Relaxed structures from a DFT study of an O vacancy in amorphous In-Ga oxide (In:Ga = 3:1)

They can include metastable forms and reference structures, such as a clean host or a free molecule. Learned potentials proposed many of the starting structures, and made any amorphous part.

A periodic cell (Ga18In54O107, charge +2), relaxed in r2SCAN:
179
Lattice="13.2457 0 0 0 13.2457 0 0 0 13.2457" pbc="T T T"
In 12.57 11.555 0.039
In 3.472 8.285 0.105
O 10.003 5.026 0.179
O 5.564 11.904 0.182
O 8.367 9.664 0.282
O 6.312 1.29 0.461
In 12.56 1.779 0.506
Ga 7.021 8.399 0.547
O 3.155 13.204 0.462
In 12.113 5.105 0.656
O 11.235 10.083 0.673
In 9.451 0.262 0.785
O 3.893 3.191 0.886
O 3.382 6.197 0.936
O 6.55 3.838 1.04
In 8.112 5.23 1.188
O 1.264 1.665 1.347
O 11.699 13.143 1.253
O 0.854 11.279 1.373
O 1.002 4.866 1.498
O 1.038 8.094 1.45
O 8.986 2.199 1.557
In 12.136 8.294 1.722
In 5.006 13.228 1.719
O 3.521 9.443 1.862
Ga 7.173 2.317 2.035
O 12.002 3.308 1.997
In 4.849 4.97 2.047
In 9.524 10.197 2.113
O 8.681 12.103 2.089
O 6.471 9.046 2.205
In 1.662 12.966 2.238
O 11.902 6.261 2.371
O 10.133 8.253 2.436
In 2.899 2.522 2.535
O 6.604 6.09 2.47
In 1.849 6.532 2.577
In 1.549 9.73 2.696
Ga 4.968 10.004 2.806
O 9.359 5.016 2.972
O 3.417 0.567 3.112
O 6.442 0.935 3.084
In 10.234 2.985 3.239
Ga 0.129 4.129 3.171
O 5.367 11.719 3.227
Ga 10.317 6.63 3.38
In 11.764 12.79 3.361
O 4.385 3.53 3.646
O 3.565 5.975 3.642
O 12.872 9.159 3.619
O 0.301 0.402 3.743
O 7.253 3.321 3.734
O 10.778 11.042 3.675
In 7.388 12.288 3.718
O 10.355 0.952 3.813
O 1.608 3.166 3.944
O 2.198 11.325 3.919
In 7.058 8.475 4.132
O 0.777 5.663 4.168
In 7.538 5.32 4.256
O 8.661 7.229 4.358
O 12.355 3.338 4.545
O 8.022 10.329 4.524
O 2.122 8.427 4.575
O 5.08 9.317 4.612
In 5.687 2.323 4.752
Ga 11.763 10.003 4.847
In 4.006 7.474 5.035
In 3.388 12.71 4.978
O 11.059 6.466 5.137
O 6.058 6.74 5.108
In 2.906 4.397 5.171
In 0.506 1.827 5.335
O 9.835 3.217 5.33
O 8.147 12.999 5.537
O 5.064 0.476 5.591
In 0.71 6.972 5.746
In 1.492 10.172 5.706
O 12.938 11.229 5.705
In 10.003 0.925 5.854
In 11.53 4.603 5.887
O 2.124 0.694 6.108
O 10.598 9.314 6.146
O 2.693 6.212 6.338
In 9.483 7.378 6.289
O 4.321 3.309 6.375
O 8.032 5.504 6.391
In 8.926 10.89 6.397
O 3.249 11.06 6.542
O 6.822 2.478 6.618
O 12.149 1.295 6.694
O 1.533 3.352 6.684
O 0.288 8.708 6.736
O 10.461 12.286 6.72
In 5.081 9.963 6.798
In 6.607 0.184 6.857
Ga 6.524 6.694 6.934
In 8.656 3.602 7.022
O 4.737 7.957 7.052
O 13.039 5.611 7.151
O 6.67 11.212 7.212
O 7.665 8.099 7.352
In 12.416 12.467 7.363
In 3.097 1.911 7.525
O 9.409 1.719 7.715
Ga 5.775 3.624 7.721
O 10.609 4.316 7.759
O 5.523 5.465 7.904
In 11.928 8.789 8.048
Ga 1.001 4.436 8.067
In 3.681 6.516 8.215
O 10.301 7.41 8.213
In 11.354 2.433 8.472
O 9.074 10.315 8.487
O 0.887 12.371 8.54
O 4.017 0.247 8.561
In 2.936 11.726 8.62
O 6.826 0.186 8.867
O 7.592 3.671 8.895
O 11.913 10.72 8.932
O 4.84 2.672 8.963
O 4.632 10.365 8.999
O 2.418 5.115 9.07
In 11.464 5.794 9.06
O 1.987 2.414 9.346
O 12.833 4.042 9.305
In 8.513 8.423 9.343
O 1.991 9.803 9.313
In 6.473 11.354 9.408
O 12.344 0.994 9.546
In 8.382 1.425 9.6
O 12.672 7.433 9.603
Ga 10.206 11.227 9.594
Ga 5.174 0.988 9.943
O 4.256 7.561 9.947
O 9.805 12.976 9.87
In 1.089 0.683 10.123
Ga 3.55 9.24 10.148
Ga 8.13 4.865 10.179
O 7.506 6.639 10.15
In 0.446 10.95 10.239
O 10.134 2.354 10.266
In 3.541 3.727 10.298
O 9.988 5.254 10.528
O 7.423 10.024 10.661
O 2.245 12.255 10.773
Ga 11.145 0.506 10.902
O 9.908 8.33 10.936
O 5.374 12.534 10.897
O 6.813 1.478 11.066
In 0.342 3.682 11.19
In 5.708 6.701 11.219
O 5.139 4.727 11.309
O 4.217 1.933 11.423
O 10.199 10.845 11.448
O 12.563 12.478 11.445
In 0.216 7.594 11.52
O 12.93 9.676 11.737
O 7.936 4.01 11.828
O 0.76 1.701 11.947
O 3.471 9.826 11.889
O 2.276 4.009 11.985
In 9.94 3.326 12.093
In 9.722 6.679 12.121
O 2.187 7.227 12.078
Ga 11.059 9.303 12.103
Ga 8.415 10.751 12.057
O 0.166 5.604 12.241
In 3.787 11.838 12.226
In 6.013 3.05 12.354
Ga 6.534 13.193 12.368
O 12.011 3.433 12.525
O 8.26 12.552 12.46
O 10.61 1.226 12.564
O 5.501 7.987 12.82
In 2.677 1.925 12.883
O 11.606 7.588 12.872
Ga 2.008 5.54 13.006
O 7.943 6.9 13.205

A periodic cell (Ga18In54O107, charge +2), relaxed in HSE06:
179
Lattice="13.2457 0 0 0 13.2457 0 0 0 13.2457" pbc="T T T"
O 8.004 6.918 0.014
In 3.486 8.265 0.089
In 12.589 11.56 0.052
O 10.001 5.004 0.154
O 5.548 11.904 0.156
O 8.341 9.691 0.269
O 6.307 1.279 0.448
Ga 7.028 8.392 0.543
O 3.17 13.217 0.471
In 12.596 1.794 0.551
O 11.242 10.101 0.641
In 12.102 5.074 0.672
In 9.419 0.272 0.755
O 3.355 6.195 0.94
O 3.849 3.215 0.963
O 6.55 3.81 1.008
In 8.093 5.208 1.163
O 11.723 13.173 1.232
O 1.278 1.657 1.415
O 0.872 11.297 1.371
O 0.97 4.864 1.51
O 1.027 8.088 1.471
O 8.973 2.172 1.583
In 12.137 8.292 1.717
In 5.015 13.207 1.712
O 3.527 9.429 1.84
Ga 7.157 2.31 2.03
O 11.992 3.306 2.045
In 4.816 4.942 2.048
In 9.559 10.224 2.063
O 8.71 12.116 2.086
O 6.466 8.995 2.209
O 11.841 6.282 2.321
In 1.664 12.962 2.268
O 6.567 6.025 2.447
O 10.159 8.311 2.475
In 2.906 2.488 2.606
In 1.839 6.519 2.575
In 1.562 9.73 2.674
Ga 4.976 9.982 2.787
O 9.331 5.019 2.943
O 3.424 0.531 3.129
O 6.439 0.923 3.073
In 10.193 2.986 3.242
Ga 0.136 4.121 3.204
O 5.434 11.687 3.157
In 11.761 12.831 3.335
Ga 10.287 6.639 3.356
O 3.543 5.945 3.649
O 12.893 9.185 3.589
O 10.813 11.07 3.632
O 7.249 3.312 3.73
O 4.401 3.504 3.687
In 7.404 12.288 3.711
O 0.306 0.381 3.795
O 10.376 0.972 3.846
O 2.221 11.308 3.922
O 1.627 3.191 3.989
O 0.705 5.707 4.132
In 7.063 8.508 4.15
In 7.521 5.322 4.223
O 8.64 7.235 4.338
O 12.393 3.328 4.601
O 2.14 8.406 4.565
O 5.073 9.318 4.6
O 8.014 10.343 4.554
In 5.712 2.296 4.765
Ga 11.766 10.008 4.802
In 4.02 7.461 5.013
In 3.349 12.726 5.014
O 11.012 6.432 5.111
O 6.065 6.761 5.093
In 2.957 4.367 5.206
O 9.848 3.218 5.327
In 0.503 1.836 5.381
O 8.15 12.99 5.538
O 5.081 0.432 5.565
In 0.753 6.945 5.748
In 1.506 10.127 5.678
O 12.967 11.18 5.703
In 10.01 0.917 5.87
In 11.528 4.609 5.887
O 2.124 0.716 6.141
O 10.613 9.309 6.101
O 8.029 5.477 6.34
O 2.716 6.186 6.322
In 9.496 7.385 6.259
O 4.329 3.271 6.407
In 8.954 10.88 6.383
O 6.825 2.458 6.623
O 3.209 11.069 6.554
O 1.543 3.352 6.729
O 0.324 8.672 6.733
O 10.483 12.271 6.68
In 6.606 0.154 6.848
O 12.165 1.265 6.772
In 5.036 9.972 6.794
Ga 6.557 6.663 6.904
In 8.661 3.595 7.007
O 4.708 7.974 7.027
O 13.047 5.614 7.133
O 6.624 11.198 7.225
O 7.694 8.055 7.349
In 12.438 12.413 7.305
In 3.08 1.933 7.572
O 9.41 1.718 7.706
Ga 5.794 3.612 7.742
O 10.628 4.3 7.756
O 5.523 5.466 7.863
In 11.963 8.765 8.026
Ga 1.003 4.469 8.082
In 3.705 6.516 8.194
O 10.332 7.412 8.174
In 11.335 2.429 8.505
O 9.101 10.304 8.452
O 3.986 0.26 8.584
In 2.894 11.75 8.626
O 0.83 12.425 8.589
O 6.83 0.17 8.852
O 7.577 3.722 8.852
O 11.926 10.693 8.903
O 4.84 2.683 8.991
O 2.456 5.117 9.049
O 4.586 10.384 8.996
In 11.46 5.796 9.055
O 12.856 4.108 9.331
In 8.526 8.422 9.325
O 1.969 9.839 9.313
O 2.005 2.411 9.406
In 6.414 11.36 9.402
In 8.389 1.379 9.587
O 12.66 7.429 9.608
Ga 10.222 11.224 9.559
O 12.4 1.271 9.798
O 9.919 13 9.805
O 4.229 7.575 9.931
Ga 5.157 1.006 9.955
O 7.493 6.652 10.146
Ga 3.523 9.256 10.141
In 1.109 0.695 10.19
O 10.036 2.42 10.232
Ga 8.135 4.878 10.161
In 0.426 10.951 10.236
In 3.535 3.741 10.324
O 9.979 5.293 10.514
O 7.425 10.051 10.609
O 2.233 12.249 10.785
Ga 11.18 0.492 10.948
O 9.877 8.335 10.94
O 5.349 12.551 10.891
O 6.815 1.469 11.042
In 0.327 3.634 11.198
In 5.686 6.707 11.176
O 5.139 4.739 11.306
O 10.184 10.847 11.407
O 4.236 1.965 11.46
In 0.188 7.574 11.524
O 12.567 12.461 11.455
O 12.926 9.671 11.716
O 7.939 4.024 11.806
O 3.484 9.823 11.888
O 0.812 1.694 12.033
O 2.256 4.019 11.991
Ga 8.404 10.747 12.024
In 9.946 3.33 12.068
In 9.736 6.684 12.127
O 2.148 7.233 12.101
Ga 11.06 9.317 12.071
In 3.773 11.84 12.231
In 6.052 3.053 12.316
O 0.133 5.587 12.254
O 8.244 12.547 12.434
Ga 6.518 13.19 12.356
O 10.559 1.229 12.547
O 12.014 3.394 12.553
O 5.515 7.953 12.807
In 2.708 1.952 12.934
O 11.593 7.616 12.855
Ga 1.971 5.541 13.015

A periodic cell (Ga18In54O107, charge +2), relaxed in r2SCAN:
179
Lattice="13.2457 0 0 0 13.2457 0 0 0 13.2457" pbc="T T T"
O 7.976 6.91 0.036
In 3.479 8.304 0.028
O 10.029 4.967 0.127
O 1.747 11.547 0.122
In 12.927 11.499 0.193
O 8.223 9.732 0.269
O 3.806 0.028 0.386
O 7.035 0.395 0.477
In 12.84 1.716 0.604
In 12.106 4.976 0.587
Ga 6.973 8.358 0.655
O 11.398 10.099 0.657
O 3.389 6.165 0.865
In 9.402 0.384 0.981
O 3.886 3.159 1.013
O 6.6 3.539 1.004
In 8.098 5.113 1.066
O 11.741 13.236 1.12
O 1.013 4.944 1.433
O 1.453 1.308 1.487
O 0.974 8.242 1.609
O 9.091 2.35 1.688
In 12.145 8.184 1.709
In 5.347 0.107 1.77
O 3.437 9.235 1.893
In 2.192 12.557 1.9
O 12.187 3.253 1.985
In 4.761 4.919 2.034
In 9.667 10.171 2.009
O 8.858 12.057 2.13
O 6.566 5.904 2.349
O 11.877 6.119 2.345
O 10.117 8.169 2.269
O 6.298 8.915 2.276
Ga 7.369 2.49 2.361
O 0.343 11.463 2.358
In 1.965 6.628 2.485
In 2.877 2.392 2.647
O 5.763 11.602 2.767
O 9.313 4.975 2.948
Ga 4.722 10.089 2.89
O 3.61 0.524 3.101
Ga 0.144 4.27 3.145
In 1.449 9.744 3.089
O 6.644 0.991 3.153
In 11.978 12.681 3.243
In 10.441 2.972 3.271
Ga 10.262 6.585 3.284
O 2.969 11.242 3.487
O 3.631 6.043 3.587
O 10.95 10.912 3.641
O 10.514 0.891 3.713
O 4.318 3.514 3.704
In 7.536 12.23 3.753
O 1.54 3.183 3.942
O 12.699 8.66 3.895
O 7.141 3.403 3.954
O 0.893 5.72 4.081
In 7.486 5.421 4.186
In 7.013 8.608 4.187
O 8.629 7.283 4.29
O 12.306 3.488 4.505
O 8.105 10.337 4.612
O 13.244 0.135 4.716
O 2.049 8.508 4.694
O 5.059 9.446 4.679
In 5.567 2.288 4.866
Ga 11.854 9.96 4.928
In 3.921 7.536 5.043
In 3.256 12.753 4.993
In 2.889 4.456 5.149
O 11.054 6.441 5.064
O 6.005 6.884 5.193
O 9.812 3.09 5.32
In 0.073 7.095 5.337
O 5.148 0.291 5.482
In 0.462 2.034 5.456
O 8.24 12.972 5.596
In 10.138 0.883 5.802
O 0.09 10.721 5.822
In 11.36 4.54 5.954
O 2.173 0.852 6.149
In 9.493 7.438 6.202
O 10.632 9.296 6.218
O 8.094 5.436 6.281
O 2.762 6.169 6.272
O 4.303 3.333 6.411
In 9.042 10.955 6.441
O 10.762 12.207 6.438
O 3.181 11.223 6.525
In 1.787 9.566 6.603
O 6.724 2.397 6.687
O 1.515 3.455 6.733
In 12.818 12.573 6.702
In 5.045 10.136 6.779
In 6.625 0.154 6.883
O 12.134 1.507 6.888
Ga 6.7 6.535 6.909
In 8.572 3.46 6.991
O 12.864 5.614 7.027
O 0.283 8.237 7.028
O 3.799 8.492 7.035
O 7.623 8.087 7.256
O 6.72 11.214 7.26
In 3.023 2.08 7.637
O 9.343 1.585 7.676
Ga 5.742 3.689 7.772
O 10.448 4.275 7.796
O 5.457 5.581 7.827
Ga 0.902 4.645 8
In 3.596 6.607 8.115
In 11.861 8.733 8.102
O 10.196 7.375 8.187
O 9.042 10.411 8.544
In 2.881 11.953 8.521
O 0.734 12.54 8.456
O 3.999 0.413 8.575
In 11.233 2.4 8.602
O 7.451 3.832 8.77
O 6.724 0.178 8.93
O 4.758 2.811 9.03
O 2.342 5.219 9.043
In 11.401 5.75 9.034
O 1.979 9.887 9.002
O 4.611 10.594 8.971
O 11.9 10.577 9.007
In 8.488 8.329 9.239
O 12.81 4.126 9.26
O 1.923 2.438 9.502
In 6.558 11.274 9.512
In 8.448 1.195 9.603
Ga 10.279 11.262 9.596
O 12.498 7.403 9.673
O 10.143 13.083 9.701
O 4.266 7.645 9.81
Ga 3.578 9.338 9.928
Ga 5.119 1.064 9.967
O 7.545 6.561 10.041
O 9.712 2.746 10.102
Ga 8.24 4.8 10.112
In 0.402 10.93 10.129
In 0.939 0.693 10.153
O 12.278 1.569 10.205
In 3.48 3.905 10.328
O 7.169 9.457 10.471
O 2.141 12.253 10.547
O 10.002 5.377 10.559
Ga 11.198 0.324 11.146
O 6.855 1.55 11.057
In 0.273 3.494 11.118
In 5.787 6.884 11.083
O 9.683 8.538 11.121
O 5.15 12.632 11.098
O 7.763 11.926 11.203
O 5.091 4.917 11.308
O 4.336 2.117 11.465
In 0.141 7.507 11.51
O 10.192 10.931 11.461
O 12.623 12.431 11.495
O 13.005 9.643 11.67
O 3.528 9.796 11.708
Ga 8.405 10.202 11.737
O 7.93 4.149 11.862
O 2.221 3.974 12.003
Ga 6.715 13.169 12.019
O 0.955 1.597 12.113
In 9.898 3.232 12.093
Ga 11.158 9.416 12.086
In 3.417 11.824 12.119
In 6.062 3.235 12.194
O 0.062 5.466 12.152
In 9.724 6.733 12.15
O 2.072 7.21 12.153
O 9.99 1.056 12.361
O 11.973 3.16 12.56
O 11.6 7.616 12.83
O 5.513 7.998 12.802
In 2.842 1.957 12.911
Ga 1.944 5.5 13

A periodic cell (Ga18In54O107, charge +2), relaxed in HSE06:
179
Lattice="13.2457 0 0 0 13.2457 0 0 0 13.2457" pbc="T T T"
In 3.49 8.304 0.025
O 10.025 4.946 0.107
O 8.018 6.908 0.087
O 1.728 11.591 0.122
O 8.219 9.734 0.249
In 12.919 11.532 0.214
O 3.817 0.03 0.39
O 7.041 0.346 0.465
In 12.853 1.723 0.611
In 12.094 4.964 0.604
Ga 6.984 8.356 0.647
O 11.414 10.11 0.641
O 3.366 6.185 0.879
In 9.356 0.386 0.959
O 3.854 3.196 1.046
O 6.643 3.496 0.964
O 11.775 0.006 1.142
In 8.094 5.093 1.064
O 0.998 4.951 1.446
O 1.469 1.324 1.487
O 0.969 8.249 1.641
O 9.095 2.31 1.744
In 12.146 8.188 1.711
In 5.357 0.081 1.77
O 3.45 9.282 1.856
In 2.199 12.57 1.899
O 12.188 3.254 1.998
In 9.703 10.192 1.986
In 4.718 4.936 2.057
O 8.883 12.06 2.133
O 6.545 5.843 2.343
O 11.844 6.143 2.316
O 10.135 8.211 2.3
O 6.308 8.894 2.276
Ga 7.361 2.483 2.367
O 0.364 11.47 2.371
In 1.935 6.623 2.497
In 2.887 2.385 2.672
O 5.786 11.591 2.77
O 9.303 4.98 2.933
Ga 4.741 10.082 2.884
O 3.618 0.523 3.095
O 6.644 0.974 3.14
In 1.48 9.757 3.075
Ga 0.155 4.252 3.159
In 10.453 2.946 3.288
Ga 10.246 6.594 3.275
In 11.998 12.689 3.258
O 2.978 11.263 3.485
O 3.602 6.049 3.587
O 10.975 10.922 3.637
O 4.312 3.515 3.731
O 10.554 0.89 3.76
In 7.554 12.221 3.75
O 12.699 8.649 3.907
O 1.55 3.186 3.956
O 7.125 3.398 3.952
O 0.856 5.73 4.081
In 7.49 5.412 4.17
In 7.019 8.612 4.188
O 8.623 7.28 4.291
O 12.315 3.477 4.518
O 8.095 10.338 4.634
O 0.003 0.135 4.741
O 2.072 8.534 4.677
O 5.063 9.442 4.674
In 5.571 2.3 4.886
Ga 11.864 9.955 4.922
In 3.921 7.537 5.037
In 3.268 12.763 4.992
O 11.04 6.423 5.062
In 2.9 4.442 5.172
O 6.009 6.895 5.181
O 9.819 3.092 5.323
In 0.024 7.088 5.331
O 5.147 0.313 5.494
In 0.468 2.03 5.471
O 8.243 12.957 5.597
In 10.144 0.879 5.82
O 0.081 10.721 5.838
In 11.362 4.53 5.954
O 2.199 0.875 6.128
In 9.503 7.445 6.196
O 10.64 9.289 6.206
O 8.085 5.41 6.251
O 2.807 6.162 6.26
O 4.307 3.326 6.431
In 9.072 10.947 6.426
O 3.162 11.232 6.529
O 10.764 12.215 6.459
In 1.778 9.565 6.575
O 6.731 2.4 6.697
O 1.518 3.452 6.743
In 12.815 12.569 6.707
In 5.009 10.147 6.774
In 6.632 0.142 6.872
O 12.137 1.507 6.898
Ga 6.711 6.518 6.883
In 8.579 3.457 6.99
O 12.862 5.596 7.028
O 0.28 8.234 7.003
O 3.785 8.499 7.026
O 7.657 8.045 7.256
O 6.673 11.214 7.264
In 3.028 2.077 7.638
O 9.343 1.585 7.675
Ga 5.749 3.688 7.784
O 10.467 4.256 7.795
O 5.465 5.586 7.817
Ga 0.903 4.637 8.012
In 3.608 6.607 8.104
In 11.883 8.715 8.112
O 10.217 7.374 8.175
O 9.053 10.404 8.509
In 2.861 11.95 8.527
O 0.726 12.555 8.458
O 3.96 0.417 8.601
In 11.237 2.387 8.603
O 7.466 3.867 8.755
O 6.719 0.176 8.914
O 4.769 2.81 9.044
O 2.364 5.214 9.024
In 11.397 5.737 9.031
O 1.964 9.907 9.012
O 4.589 10.601 8.978
O 11.897 10.556 9.008
In 8.5 8.326 9.23
O 12.822 4.131 9.286
O 1.935 2.443 9.497
In 6.537 11.273 9.493
In 8.445 1.176 9.592
Ga 10.275 11.25 9.578
O 12.514 7.369 9.664
O 10.129 13.066 9.714
O 4.237 7.655 9.805
Ga 3.555 9.351 9.935
Ga 5.105 1.066 9.97
O 9.732 2.693 10.1
Ga 8.217 4.838 10.107
O 7.526 6.587 10.058
In 0.384 10.946 10.134
In 0.951 0.713 10.152
O 12.287 1.552 10.198
In 3.476 3.901 10.326
O 7.184 9.469 10.431
O 9.988 5.382 10.546
O 2.116 12.26 10.552
O 6.851 1.541 11.044
Ga 11.194 0.328 11.141
In 0.278 3.509 11.14
In 5.751 6.883 11.059
O 9.683 8.513 11.11
O 5.122 12.65 11.101
O 7.73 11.917 11.182
O 5.095 4.915 11.283
O 10.168 10.905 11.436
O 4.34 2.137 11.485
In 0.126 7.502 11.509
O 12.598 12.421 11.511
O 12.99 9.623 11.632
O 3.535 9.81 11.718
Ga 8.388 10.202 11.717
O 7.938 4.14 11.83
O 2.22 4 11.999
Ga 6.696 13.163 12.002
O 0.973 1.62 12.115
In 9.912 3.239 12.059
Ga 11.156 9.416 12.071
In 3.394 11.835 12.12
In 6.08 3.242 12.164
O 0.051 5.472 12.181
In 9.727 6.728 12.155
O 2.047 7.23 12.179
O 10.01 1.065 12.38
O 11.981 3.155 12.567
O 11.589 7.628 12.83
O 5.522 7.975 12.792
In 2.852 1.984 12.929
Ga 1.929 5.516 13.012

A periodic cell (Ga18In54O107, charge +2), relaxed in r2SCAN:
179
Lattice="13.2457 0 0 0 13.2457 0 0 0 13.2457" pbc="T T T"
O 5.605 11.909 0.01
In 3.668 8.31 0.065
O 10.028 4.969 0.168
O 6.375 1.328 0.322
Ga 7.2 8.501 0.337
O 1.877 11.341 0.282
In 13.048 11.341 0.292
O 3.499 0.282 0.514
In 12.118 5.031 0.496
O 11.432 9.919 0.62
In 12.923 1.734 0.77
O 6.413 3.987 0.787
O 3.496 6.244 0.982
O 11.872 13.137 1.042
In 8.119 5.258 1.063
In 9.702 0.435 1.194
O 8.905 2.484 1.399
O 0.963 5.248 1.496
O 3.841 3.15 1.635
In 12.248 8.086 1.727
In 9.405 10.118 1.698
O 8.556 12.073 1.74
In 5.285 13.141 1.69
Ga 7.052 2.413 1.803
O 1.032 8.469 1.922
O 12.156 3.353 1.955
In 4.894 5.018 2.042
O 4.028 8.802 2.039
O 7.423 9.153 2.025
In 2.126 12.541 1.952
O 1.114 1.12 2.178
O 6.649 6.212 2.433
O 11.846 6.045 2.492
O 0.256 11.46 2.502
In 2.121 6.833 2.607
O 10.336 8.332 2.721
O 6.695 0.921 3.019
O 9.248 4.899 3.003
In 2.749 2.194 3.068
Ga 13.202 4.542 3.122
Ga 4.506 10.165 3.107
O 5.66 11.587 3.069
O 3.672 0.372 3.231
O 10.36 0.883 3.199
In 10.349 3.007 3.191
In 11.928 12.666 3.188
O 6.435 3.564 3.36
Ga 10.261 6.478 3.444
O 10.61 11.014 3.38
O 2.892 11.092 3.462
In 1.089 9.864 3.643
In 7.651 12.1 3.618
O 3.664 5.782 3.692
O 1.32 3.319 3.941
In 7.007 8.397 3.871
O 12.604 8.659 4.091
In 7.422 5.276 4.189
O 0.896 5.849 4.17
Ga 10.954 9.44 4.229
O 12.142 3.608 4.428
O 8.641 7.136 4.352
O 7.922 10.208 4.539
In 5.689 2.029 4.589
O 5.128 9.288 4.682
O 2.138 8.395 4.762
O 12.413 0.359 4.987
In 3.238 12.528 5.037
O 3.814 2.864 5.064
In 3.99 7.426 5.108
In 2.519 4.592 5.151
O 11.044 6.294 5.222
O 6.031 6.808 5.191
O 9.699 2.855 5.269
In 0.303 2.132 5.422
In 13.158 7.056 5.503
O 8.494 12.787 5.525
O 0.892 10.943 5.576
O 4.909 0.382 5.812
O 1.843 0.63 5.941
In 10.349 0.855 5.931
O 10.31 9.245 5.911
In 11.316 4.262 6.146
O 6.818 2.233 6.302
O 7.992 5.286 6.26
In 9.48 7.311 6.287
O 2.869 6.129 6.395
In 8.764 10.694 6.356
O 3.419 11.183 6.649
In 0.01 12.47 6.632
In 6.814 0.162 6.733
In 1.963 9.49 6.714
O 1.677 3.301 6.808
In 5.191 10.027 6.799
O 12.011 2.187 6.913
Ga 6.725 6.527 6.893
O 11.118 12.321 6.941
In 3.378 1.883 6.993
In 8.449 3.316 6.995
O 0.244 8.377 7.028
O 12.932 5.431 7.085
O 3.888 8.435 7.105
O 6.792 11.214 7.246
O 7.695 8.033 7.344
O 9.315 1.513 7.777
O 10.234 4.315 7.901
O 5.465 5.804 7.975
Ga 0.901 4.357 8.138
O 10.362 7.426 8.194
In 3.512 6.632 8.266
O 9.357 10.39 8.336
In 12.021 8.691 8.4
O 0.877 12.53 8.548
O 3.765 0.583 8.567
Ga 10.662 11.657 8.609
O 4.624 2.932 8.678
In 3.002 11.941 8.65
O 6.678 0.257 8.766
In 11.157 2.358 8.844
O 7.577 3.893 8.864
Ga 5.833 4.277 8.913
In 11.506 5.719 8.966
O 4.692 10.524 9.002
O 2.263 5.196 9.113
O 2.077 9.831 9.075
O 12.1 10.587 9.081
O 12.686 3.992 9.286
In 8.702 8.456 9.292
In 6.469 11.493 9.537
O 12.773 7.233 9.678
O 10.229 13.079 9.666
In 8.45 1.019 9.778
Ga 5.093 1.147 9.805
O 1.625 2.552 9.809
O 4.287 7.617 9.941
Ga 3.664 9.336 10.041
O 7.865 6.616 10.137
Ga 8.653 4.613 10.182
O 9.611 2.755 10.281
In 3.276 3.759 10.294
In 0.575 10.904 10.253
In 0.989 0.636 10.412
O 12.255 1.396 10.386
O 7.498 9.839 10.354
O 10.287 5.372 10.608
O 5.334 4.804 10.68
O 2.267 12.219 10.697
O 5.059 12.738 10.808
O 6.743 1.604 10.889
In 5.985 6.849 10.944
O 10.201 8.513 10.944
In 0.131 3.346 11.18
O 7.77 12.425 11.171
Ga 11.156 13.167 11.296
O 4.316 2.184 11.354
In 0.179 7.404 11.594
Ga 8.564 10.812 11.575
O 10.358 11.288 11.615
O 12.845 12.364 11.611
O 13.051 9.554 11.695
O 3.616 9.803 11.793
O 8.001 4.167 11.886
Ga 11.194 9.681 11.963
In 6.141 3.208 12.083
O 0.292 5.26 12.096
In 9.9 6.765 12.086
Ga 6.383 13.237 12.149
O 2.791 4.141 12.29
In 3.624 11.852 12.313
O 9.969 0.876 12.42
O 1.106 1.742 12.437
In 9.809 3.035 12.408
O 2.065 7.283 12.373
O 11.906 3.087 12.654
O 5.693 7.926 12.686
O 8.503 9.749 13.039
In 3.068 2.215 13.102
Ga 2.016 5.546 13.134
O 11.826 7.195 13.053
O 8.227 7.011 13.24
